Relaxed crystal structures

BaCoAl4Si2 (P4/mmm), relaxed in r2SCAN:
{"group": "P4/mmm", "cell": {"a": 4.204, "c": 8.286}, "sites": [["Ba", "1a", 0, 0, 0], ["Co", "1b", 0, 0, 0.5], ["Al", "4i", 0, 0.5, 0.3424], ["Si", "2h", 0.5, 0.5, 0.1509]]}

Co2NiAl (P4/mmm), relaxed in r2SCAN:
{"group": "P4/mmm", "cell": {"a": 3.426, "c": 3.85}, "sites": [["Al", "1a", 0, 0, 0], ["Ni", "1c", 0.5, 0.5, 0], ["Co", "2e", 0, 0.5, 0.5]]}

Co3Ni (P4/mmm), relaxed in r2SCAN:
{"group": "P4/mmm", "cell": {"a": 2.89, "c": 5.199}, "sites": [["Ni", "1a", 0, 0, 0], ["Co", "1b", 0, 0, 0.5], ["Co", "2h", 0.5, 0.5, 0.2481]]}

Co5Ni (P4/mmm), relaxed in r2SCAN:
{"group": "P4/mmm", "cell": {"a": 2.832, "c": 8.194}, "sites": [["Ni", "1a", 0, 0, 0], ["Co", "2h", 0.5, 0.5, 0.1672], ["Co", "2g", 0, 0, 0.3286], ["Co", "1d", 0.5, 0.5, 0.5]]}

Co4Ni (P4/mmm), relaxed in r2SCAN:
{"group": "P4/mmm", "cell": {"a": 2.867, "c": 13.235}, "sites": [["Co", "1a", 0, 0, 0], ["Co", "2h", 0.5, 0.5, 0.1], ["Ni", "2g", 0, 0, 0.1983], ["Co", "2h", 0.5, 0.5, 0.2977], ["Co", "2g", 0, 0, 0.3956], ["Co", "1d", 0.5, 0.5, 0.5]]}

Co7Pd (P4/mmm), relaxed in r2SCAN:
{"group": "P4/mmm", "cell": {"a": 2.808, "c": 11.69}, "sites": [["Pd", "1a", 0, 0, 0], ["Co", "2h", 0.5, 0.5, 0.1473], ["Co", "2g", 0, 0, 0.2592], ["Co", "2h", 0.5, 0.5, 0.3814], ["Co", "1b", 0, 0, 0.5]]}
